Relaxed structures: I41/a NbO2(100) on P63/mmc MoTe2(0001)

1 cell of NbO2(100) on 8 of MoTe2(0001), with [001] along [1-100]; the film is strained by +3.6% and +2.6% in the plane and −2.0% along its normal. The learned potential PET-MAD placed the film on the substrate, for up to three pairs of terminations. DFT then relaxed up to 6 Å on each side of the interface, with the rest of the substrate held and the rest of the film rigid, and the same atoms of each slab alone.

The interface (32 Mo, 64 Nb, 128 O and 64 Te atoms), relaxed in r2SCAN+rVV10:
288
Lattice="0 6.1415 0 -14.1833 0 0 0 0 67.2" pbc="T T F"
Te -12.415 1.024 6.894
Te -8.869 1.024 6.894
Te -5.324 1.024 6.894
Te -1.778 1.024 6.894
Te -10.642 4.094 6.894
Te -7.097 4.094 6.894
Te -3.551 4.094 6.894
Te -0.005 4.094 6.894
Mo -10.644 2.048 8.684
Mo -7.099 2.048 8.684
Mo -3.553 2.048 8.684
Mo -0.007 2.048 8.684
Mo -12.417 5.119 8.684
Mo -8.871 5.119 8.684
Mo -5.326 5.119 8.684
Mo -1.78 5.119 8.684
Te -12.416 1.024 10.477
Te -8.87 1.024 10.477
Te -5.325 1.024 10.477
Te -1.779 1.024 10.477
Te -10.643 4.094 10.477
Te -7.098 4.094 10.477
Te -3.552 4.094 10.477
Te -0.006 4.094 10.477
Te -10.637 2.047 13.955
Te -7.092 2.047 13.955
Te -3.546 2.047 13.955
Te 0 2.047 13.955
Te -12.41 5.118 13.955
Te -8.865 5.118 13.955
Te -5.319 5.118 13.955
Te -1.773 5.118 13.955
Mo -12.41 1.024 15.751
Mo -8.865 1.024 15.751
Mo -5.319 1.024 15.751
Mo -1.773 1.024 15.751
Mo -10.637 4.094 15.751
Mo -7.092 4.094 15.751
Mo -3.546 4.094 15.751
Mo 0 4.094 15.751
Te -10.637 2.047 17.546
Te -7.092 2.047 17.546
Te -3.546 2.047 17.546
Te 0 2.047 17.546
Te -12.41 5.118 17.546
Te -8.865 5.118 17.546
Te -5.319 5.118 17.546
Te -1.773 5.118 17.546
Te -12.41 1.024 21.075
Te -8.865 1.024 21.075
Te -5.319 1.024 21.075
Te -1.773 1.024 21.075
Te -10.637 4.094 21.075
Te -7.092 4.094 21.075
Te -3.546 4.094 21.075
Te 0 4.094 21.075
Mo -10.637 2.047 22.87
Mo -7.092 2.047 22.87
Mo -3.546 2.047 22.87
Mo 0 2.047 22.87
Mo -12.41 5.118 22.87
Mo -8.865 5.118 22.87
Mo -5.319 5.118 22.87
Mo -1.773 5.118 22.87
Te -12.41 1.024 24.666
Te -8.865 1.024 24.666
Te -5.319 1.024 24.666
Te -1.773 1.024 24.666
Te -10.637 4.094 24.666
Te -7.092 4.094 24.666
Te -3.546 4.094 24.666
Te 0 4.094 24.666
Te -14.179 2.037 28.127
Te -10.627 2.035 28.133
Te -7.084 2.036 28.135
Te -3.539 2.038 28.148
Te -12.415 5.105 28.134
Te -8.857 5.104 28.13
Te -5.322 5.106 28.147
Te -1.771 5.106 28.132
Mo -12.41 1.017 29.923
Mo -8.847 1.004 29.926
Mo -5.324 1.016 29.938
Mo -1.749 1.003 29.929
Mo -10.631 4.09 29.923
Mo -7.102 4.073 29.937
Mo -3.536 4.098 29.938
Mo -0.009 4.077 29.929
Te -14.173 2.032 31.737
Te -10.621 2.038 31.687
Te -7.096 2.027 31.75
Te -3.523 2.036 31.688
Te -12.419 5.109 31.699
Te -8.868 5.107 31.736
Te -5.332 5.106 31.71
Te -1.759 5.11 31.746
O -11.312 3.544 34.441
O -4.216 3.583 34.445
O -11.305 0.501 34.461
O -4.209 0.468 34.463
O -13.494 2.013 35.544
O -9.287 2.046 35.538
Nb -4.041 2.033 35.52
O -2.041 2.027 35.53
O -13.326 5.059 35.53
Nb -11.118 5.086 35.528
O -6.407 5.099 35.534
Nb -11.528 2.043 35.607
O -6.214 2.054 35.555
O -9.137 5.088 35.562
Nb -4.424 5.076 35.613
O -2.217 5.071 35.584
Nb -0.686 0.248 35.679
Nb -7.763 0.726 35.683
Nb -7.761 3.393 35.866
Nb -0.681 3.721 35.862
O -11.328 0.48 37
O -4.239 0.503 37.002
O -11.316 3.535 37.014
O -4.222 3.575 37.019
O -7.744 0.504 37.571
O -0.644 0.471 37.565
O -7.752 3.511 37.721
O -0.658 3.598 37.717
Nb -11.281 0.207 38.963
Nb -4.192 0.769 38.961
O -12.753 2.005 38.986
O -9.826 1.99 39.02
O -5.781 2.071 39.029
O -2.629 2.079 38.99
O -12.869 5.049 39.024
O -9.719 5.035 38.985
O -5.664 5.109 38.985
O -2.737 5.136 39.02
Nb -7.913 1.861 39.121
Nb -0.477 1.875 39.06
Nb -4.205 3.416 39.099
Nb -11.293 3.701 39.101
Nb -7.571 5.233 39.062
Nb -0.821 5.245 39.109
O -0.662 3.534 40.371
O -7.754 3.578 40.375
O -7.757 0.392 40.564
O -0.647 0.562 40.551
O -4.246 0.411 40.893
O -11.309 0.581 40.89
O -11.321 3.538 41.075
O -4.235 3.584 41.074
Nb -7.799 3.365 42.298
Nb -0.725 3.784 42.294
Nb -4.093 1.846 42.404
Nb -11.558 1.895 42.385
O -13.448 2.009 42.399
O -6.221 2.045 42.414
O -2.19 1.986 42.41
O -9.349 2.054 42.407
O -13.318 5.073 42.406
O -9.297 5.143 42.416
O -6.36 5.109 42.408
O -2.258 5.085 42.401
Nb -4.474 5.231 42.383
Nb -11.202 5.276 42.399
Nb -0.713 0.273 42.535
Nb -7.827 0.732 42.534
O -11.341 3.541 43.707
O -4.237 3.586 43.713
O -4.223 0.375 43.892
O -11.322 0.604 43.894
O -0.66 3.446 44.258
O -7.749 3.672 44.266
O -7.757 0.457 44.445
O -0.643 0.501 44.447
Nb -4.16 3.323 45.624
Nb -11.279 3.788 45.618
O -5.764 1.997 45.743
O -2.633 1.989 45.748
O -9.798 2.054 45.743
Nb -7.901 2.192 45.747
O -2.69 5.027 45.739
O -12.849 5.115 45.749
O -5.627 5.075 45.75
O -12.725 2.034 45.752
Nb -0.438 2.157 45.769
Nb -0.79 4.912 45.76
Nb -7.517 4.96 45.774
O -9.728 5.1 45.755
Nb -11.265 0.278 45.861
Nb -4.193 0.693 45.861
O -7.754 0.464 47.078
O -0.663 0.507 47.081
O -0.666 3.463 47.271
O -7.738 3.632 47.258
O -11.338 3.482 47.599
O -4.218 3.652 47.597
O -11.326 0.513 47.781
O -4.23 0.467 47.782
Nb -0.707 0.294 49.005
Nb -7.817 0.713 49.001
O -13.452 2.038 49.115
O -9.35 2.014 49.107
O -6.227 2.002 49.112
O -2.205 2.072 49.123
Nb -11.566 2.16 49.09
Nb -4.11 2.206 49.106
Nb -11.185 4.917 49.111
Nb -4.466 4.966 49.092
O -13.313 5.116 49.121
O -9.282 5.057 49.116
O -6.356 5.079 49.106
O -2.257 5.125 49.113
Nb -7.805 3.344 49.242
Nb -0.735 3.803 49.24
O -11.329 0.515 50.419
O -4.249 0.47 50.414
O -11.315 3.445 50.599
O -4.23 3.675 50.601
O -7.752 0.376 50.965
O -0.657 0.601 50.973
O -0.666 3.528 51.151
O -7.734 3.572 51.153
Nb -11.251 0.252 52.331
Nb -4.188 0.718 52.325
O -9.781 1.957 52.445
O -12.855 5.068 52.45
O -2.707 5.125 52.449
Nb -7.882 1.841 52.466
Nb -0.425 1.889 52.48
O -12.718 2.004 52.457
O -5.757 2.044 52.456
O -2.637 2.029 52.462
O -9.725 5.06 52.455
O -5.634 5.105 52.459
Nb -7.53 5.228 52.476
Nb -0.809 5.263 52.454
Nb -4.173 3.349 52.567
Nb -11.285 3.764 52.567
O -0.662 3.534 53.784
O -7.754 3.578 53.788
O -7.757 0.392 53.977
O -0.647 0.562 53.965
O -4.246 0.411 54.306
O -11.309 0.581 54.303
O -11.321 3.538 54.489
O -4.235 3.584 54.487
Nb -11.654 1.932 55.66
Nb -7.855 3.396 55.749
Nb -0.76 3.728 55.746
Nb -4.564 5.189 55.655
O -13.543 2.021 55.809
O -9.39 2.052 55.833
O -6.45 5.092 55.818
O -2.298 5.058 55.82
Nb -0.781 0.225 55.9
Nb -7.871 0.755 55.903
Nb -4.164 1.855 55.907
O -2.22 1.967 55.88
O -6.252 2.062 55.862
O -13.344 5.056 55.858
O -9.31 5.143 55.887
Nb -11.253 5.266 55.901
O -11.36 3.474 57.028
O -4.269 3.647 57.029
O -4.288 0.192 57.208
O -11.396 0.777 57.212
O -7.726 0.47 57.88
O -0.629 0.503 57.877
O -0.666 3.526 57.863
O -7.752 3.584 57.866
Nb -4.189 3.373 58.848
Nb -11.28 3.748 58.849
Nb -11.273 0.225 58.99
Nb -4.18 0.753 58.986
O -9.896 2.042 59.244
O -2.805 5.059 59.242
Nb -7.969 2.035 59.297
Nb -0.407 2.045 59.305
O -12.661 2.063 59.286
O -5.569 5.044 59.284
Nb -7.501 5.069 59.308
Nb -0.876 5.078 59.295
O -5.641 2.067 59.401
O -2.721 2.078 59.394
O -12.736 5.045 59.4
O -9.809 5.037 59.394
O -7.736 0.491 60.404
O -0.653 0.484 60.401
O -7.733 3.547 60.44
O -0.64 3.57 60.437

The strained slab of I41/a NbO2(100) alone (64 Nb and 128 O atoms), relaxed in r2SCAN+rVV10:
192
Lattice="0 6.1415 0 -14.1833 0 0 0 0 40.32" pbc="T T F"
O -4.226 0.464 7.147
O -11.323 3.529 7.126
O -4.235 3.561 7.126
O -11.319 0.482 7.151
O -13.525 2.009 8.231
O -9.283 2.033 8.236
O -6.27 2.037 8.223
Nb -4.057 2.02 8.214
O -2.045 2.017 8.245
O -13.367 5.053 8.217
Nb -11.146 5.064 8.219
O -6.433 5.085 8.236
O -2.191 5.058 8.234
Nb -11.524 2.023 8.287
O -9.137 5.076 8.251
Nb -4.433 5.063 8.29
Nb -0.693 0.267 8.444
Nb -7.784 0.683 8.447
Nb -7.78 3.388 8.614
Nb -0.689 3.7 8.611
O -11.343 0.463 9.702
O -4.256 0.491 9.699
O -11.33 3.528 9.708
O -4.237 3.57 9.71
O -7.756 0.486 10.315
O -0.658 0.479 10.309
O -7.763 3.508 10.457
O -0.671 3.577 10.454
Nb -11.288 0.204 11.679
Nb -4.199 0.752 11.677
O -12.761 2 11.713
O -9.835 1.978 11.737
O -2.639 2.065 11.713
O -12.882 5.041 11.749
O -9.729 5.027 11.706
O -5.674 5.095 11.712
O -2.745 5.128 11.737
Nb -0.483 1.867 11.808
O -5.795 2.058 11.752
Nb -4.214 3.4 11.818
Nb -11.303 3.695 11.82
Nb -7.577 5.222 11.809
Nb -0.825 5.231 11.846
Nb -7.916 1.855 11.86
O -0.676 3.525 13.101
O -7.768 3.569 13.105
O -7.771 0.383 13.294
O -0.66 0.553 13.281
O -4.26 0.402 13.623
O -11.323 0.572 13.62
O -11.335 3.529 13.805
O -4.248 3.575 13.804
Nb -7.812 3.356 15.028
Nb -0.738 3.775 15.024
Nb -4.106 1.837 15.134
Nb -11.572 1.886 15.115
O -13.461 1.999 15.129
O -9.362 2.045 15.137
O -6.234 2.036 15.144
O -2.204 1.977 15.139
O -13.332 5.064 15.135
O -9.31 5.134 15.146
O -6.374 5.1 15.138
O -2.272 5.076 15.13
Nb -4.488 5.222 15.113
Nb -11.215 5.267 15.129
Nb -0.727 0.264 15.265
Nb -7.84 0.723 15.263
O -11.354 3.532 16.437
O -4.251 3.577 16.442
O -4.236 0.365 16.622
O -11.335 0.595 16.624
O -0.674 3.437 16.988
O -7.762 3.663 16.996
O -7.771 0.448 17.174
O -0.656 0.492 17.176
Nb -11.293 3.779 18.348
Nb -4.173 3.314 18.354
O -12.739 2.025 18.482
O -9.812 2.045 18.473
O -5.777 1.988 18.473
O -2.647 1.98 18.478
Nb -0.452 2.148 18.499
Nb -7.914 2.183 18.477
Nb -0.803 4.903 18.489
Nb -7.53 4.95 18.503
O -2.703 5.018 18.468
O -12.862 5.106 18.479
O -9.742 5.091 18.485
O -5.64 5.066 18.48
Nb -11.278 0.269 18.59
Nb -4.207 0.684 18.59
O -7.767 0.454 19.808
O -0.676 0.498 19.811
O -0.679 3.454 20
O -7.752 3.623 19.988
O -11.351 3.473 20.329
O -4.231 3.643 20.326
O -11.34 0.504 20.51
O -4.243 0.458 20.512
Nb -0.721 0.285 21.735
Nb -7.83 0.704 21.731
O -13.465 2.029 21.845
O -9.363 2.005 21.837
O -6.24 1.993 21.842
Nb -11.579 2.151 21.82
Nb -4.124 2.197 21.836
Nb -11.198 4.908 21.841
O -9.295 5.048 21.846
Nb -4.48 4.957 21.822
O -6.37 5.07 21.835
O -2.271 5.116 21.843
O -2.219 2.063 21.852
O -13.326 5.106 21.85
Nb -7.818 3.335 21.972
Nb -0.749 3.794 21.97
O -11.342 0.506 23.149
O -4.263 0.461 23.144
O -11.328 3.436 23.329
O -4.243 3.666 23.331
O -7.765 0.367 23.695
O -0.671 0.592 23.703
O -0.679 3.519 23.881
O -7.748 3.563 23.883
Nb -11.265 0.243 25.061
Nb -4.201 0.709 25.055
Nb -7.895 1.832 25.196
O -9.795 1.948 25.175
Nb -0.439 1.88 25.21
O -12.732 1.995 25.186
O -5.771 2.035 25.186
O -2.65 2.02 25.191
O -12.869 5.059 25.179
O -9.738 5.051 25.185
O -5.647 5.096 25.189
O -2.72 5.116 25.179
Nb -7.543 5.218 25.206
Nb -0.823 5.254 25.184
Nb -4.186 3.339 25.297
Nb -11.298 3.755 25.297
O -0.676 3.525 26.514
O -7.768 3.569 26.518
O -7.771 0.383 26.707
O -0.66 0.553 26.694
O -4.26 0.402 27.036
O -11.323 0.572 27.033
O -11.335 3.529 27.219
O -4.248 3.575 27.217
Nb -11.667 1.923 28.39
Nb -4.577 5.18 28.385
O -13.556 2.012 28.539
Nb -7.869 3.386 28.479
Nb -0.773 3.719 28.476
O -2.312 5.049 28.55
O -6.463 5.083 28.548
Nb -0.794 0.216 28.63
Nb -7.884 0.746 28.633
Nb -4.177 1.846 28.637
O -9.404 2.043 28.563
O -2.233 1.958 28.61
O -6.265 2.053 28.591
O -13.357 5.046 28.587
O -9.324 5.134 28.617
Nb -11.267 5.257 28.631
O -11.373 3.465 29.758
O -4.282 3.638 29.759
O -4.301 0.182 29.938
O -11.409 0.768 29.941
O -7.74 0.461 30.61
O -0.642 0.494 30.607
O -0.68 3.517 30.592
O -7.765 3.575 30.596
Nb -4.202 3.364 31.578
Nb -11.293 3.738 31.579
Nb -11.286 0.215 31.72
Nb -4.193 0.744 31.716
O -9.909 2.033 31.974
Nb -7.983 2.026 32.026
Nb -0.421 2.036 32.035
O -12.675 2.054 32.016
O -5.583 5.035 32.014
O -2.818 5.049 31.972
Nb -7.514 5.06 32.038
Nb -0.889 5.069 32.024
O -5.655 2.058 32.131
O -2.734 2.069 32.124
O -12.75 5.036 32.129
O -9.822 5.027 32.123
O -7.749 0.482 33.134
O -0.666 0.475 33.131
O -7.747 3.538 33.17
O -0.653 3.56 33.167

The strained slab of I41/a NbO2(100) alone (64 Nb and 128 O atoms), relaxed in r2SCAN+rVV10:
192
Lattice="0 6.1415 0 -14.1833 0 0 0 0 40.32" pbc="T T F"
O -9.711 3.464 7.143
O -2.623 3.466 7.14
O -9.713 0.41 7.166
O -2.631 0.355 7.164
O -7.51 1.922 8.239
O -4.819 1.921 8.236
Nb -2.785 1.912 8.223
O -11.886 5 8.249
Nb -9.918 5.003 8.237
O -7.628 5.024 8.161
O -4.707 5.018 8.168
O -0.447 4.994 8.248
O -11.702 1.901 8.299
O -0.638 1.895 8.271
Nb -9.533 1.955 8.305
Nb -2.403 4.96 8.312
Nb -13.255 3.213 8.427
Nb -6.164 3.644 8.443
Nb -6.165 0.238 8.606
Nb -13.258 0.574 8.585
O -9.675 0.375 9.716
O -2.637 0.368 9.717
O -9.684 3.49 9.716
O -2.642 3.471 9.717
O -13.288 3.449 10.304
O -6.177 3.473 10.301
O -6.173 0.358 10.447
O -13.27 0.452 10.451
Nb -9.732 0.132 11.698
Nb -2.646 0.654 11.692
O -8.275 1.949 11.705
O -11.191 1.952 11.736
O -4.211 1.954 11.706
O -1.061 1.952 11.743
O -11.302 4.976 11.706
O -1.191 4.983 11.701
Nb -13.11 2.099 11.847
Nb -6.364 2.062 11.788
Nb -2.643 3.31 11.849
Nb -9.732 3.627 11.845
Nb -13.46 4.874 11.77
O -8.143 4.98 11.757
O -4.102 4.978 11.75
Nb -6.026 4.837 11.856
O -13.287 0.38 13.082
O -6.183 0.425 13.087
O -6.169 3.355 13.267
O -13.267 3.584 13.268
O -2.606 0.285 13.632
O -9.695 0.51 13.64
O -9.703 3.437 13.819
O -2.588 3.481 13.821
Nb -6.105 0.162 14.998
Nb -13.225 0.627 14.992
Nb -9.463 1.798 15.148
Nb -2.736 1.751 15.134
O -11.674 1.938 15.129
O -7.572 1.913 15.124
O -4.635 1.866 15.113
O -0.611 1.953 15.123
O -11.744 5.034 15.117
O -7.71 4.978 15.117
O -4.579 4.969 15.122
O -0.488 5.014 15.127
Nb -2.384 5.137 15.143
Nb -9.847 5.172 15.121
Nb -13.21 3.258 15.235
Nb -6.139 3.673 15.235
O -9.7 3.444 16.452
O -2.608 3.487 16.456
O -2.611 0.301 16.645
O -9.684 0.471 16.632
O -13.283 0.321 16.974
O -6.163 0.491 16.971
O -6.175 3.447 17.156
O -13.272 3.494 17.155
Nb -2.653 3.275 18.379
Nb -9.762 3.693 18.375
Nb -13.13 1.755 18.485
Nb -6.412 1.805 18.466
O -11.227 1.895 18.491
O -8.302 1.918 18.48
O -4.203 1.963 18.488
O -1.075 1.954 18.495
O -11.296 4.995 18.482
O -8.172 4.983 18.487
O -1.214 5.018 18.489
Nb -13.512 5.14 18.464
O -4.151 5.053 18.497
Nb -6.056 5.186 18.48
Nb -9.751 0.183 18.616
Nb -2.681 0.642 18.615
O -13.274 3.495 19.793
O -6.195 3.451 19.788
O -13.26 0.284 19.973
O -6.176 0.514 19.975
O -9.698 3.356 20.339
O -2.603 3.581 20.347
O -9.68 0.41 20.527
O -2.611 0.366 20.526
Nb -13.197 3.232 21.705
Nb -6.133 3.698 21.699
O -11.671 1.898 21.829
O -7.579 1.943 21.833
O -0.618 1.907 21.824
O -4.652 1.963 21.824
Nb -2.755 2.102 21.828
Nb -9.827 4.822 21.841
O -11.727 4.937 21.82
O -7.703 5.024 21.83
O -4.582 5.009 21.836
O -0.48 4.984 21.831
Nb -6.119 0.187 21.941
Nb -13.23 0.602 21.941
Nb -9.475 2.066 21.85
Nb -2.371 4.869 21.855
O -9.7 0.417 23.162
O -2.608 0.373 23.159
O -2.592 3.542 23.339
O -9.703 3.372 23.352
O -6.192 3.391 23.68
O -13.255 3.562 23.677
O -13.267 0.376 23.863
O -6.18 0.423 23.861
Nb -9.745 0.204 25.086
Nb -2.671 0.623 25.082
O -8.306 1.948 25.196
O -4.204 1.924 25.188
O -1.081 1.912 25.193
O -11.242 1.982 25.204
Nb -13.148 2.115 25.187
Nb -6.42 2.07 25.171
Nb -6.039 4.826 25.192
Nb -13.504 4.875 25.173
O -11.294 5.034 25.194
O -8.167 5.025 25.202
O -4.136 4.966 25.197
O -1.21 4.989 25.187
Nb -2.659 3.253 25.323
Nb -9.772 3.713 25.321
O -13.287 0.38 26.495
O -6.183 0.425 26.5
O -6.169 3.355 26.68
O -13.267 3.584 26.682
O -2.606 0.285 27.046
O -9.695 0.51 27.054
O -9.703 3.437 27.232
O -2.588 3.481 27.234
Nb -6.061 0.228 28.445
Nb -13.159 0.567 28.44
Nb -9.363 1.851 28.413
Nb -2.277 5.09 28.408
O -4.535 5.021 28.548
Nb -2.664 1.746 28.641
O -11.634 1.905 28.551
O -7.468 1.937 28.554
O -4.612 1.863 28.601
O -0.587 1.932 28.596
Nb -13.161 3.212 28.609
Nb -6.069 3.728 28.609
O -7.679 5 28.588
O -0.38 4.995 28.553
O -11.708 5.071 28.598
Nb -9.76 5.183 28.642
O -9.672 3.391 29.764
O -2.584 3.542 29.765
O -2.536 0.094 29.96
O -9.645 0.691 29.956
O -13.267 0.383 30.599
O -6.178 0.407 30.594
O -6.163 3.447 30.592
O -13.262 3.483 30.592
Nb -2.637 3.278 31.589
Nb -9.731 3.66 31.592
Nb -9.738 0.133 31.731
Nb -2.647 0.658 31.732
Nb -13.044 1.91 32.024
Nb -6.421 1.922 32.019
O -11.111 1.954 31.985
O -8.344 1.968 32.01
O -1.253 4.948 32.015
Nb -13.511 5.006 32.024
Nb -5.953 5.015 32.024
O -4.018 4.968 31.982
O -4.099 1.989 32.144
O -1.176 1.975 32.134
O -11.194 4.945 32.145
O -8.264 4.956 32.128
O -13.274 3.457 33.128
O -6.186 3.472 33.127
O -13.28 0.395 33.161
O -6.182 0.398 33.155
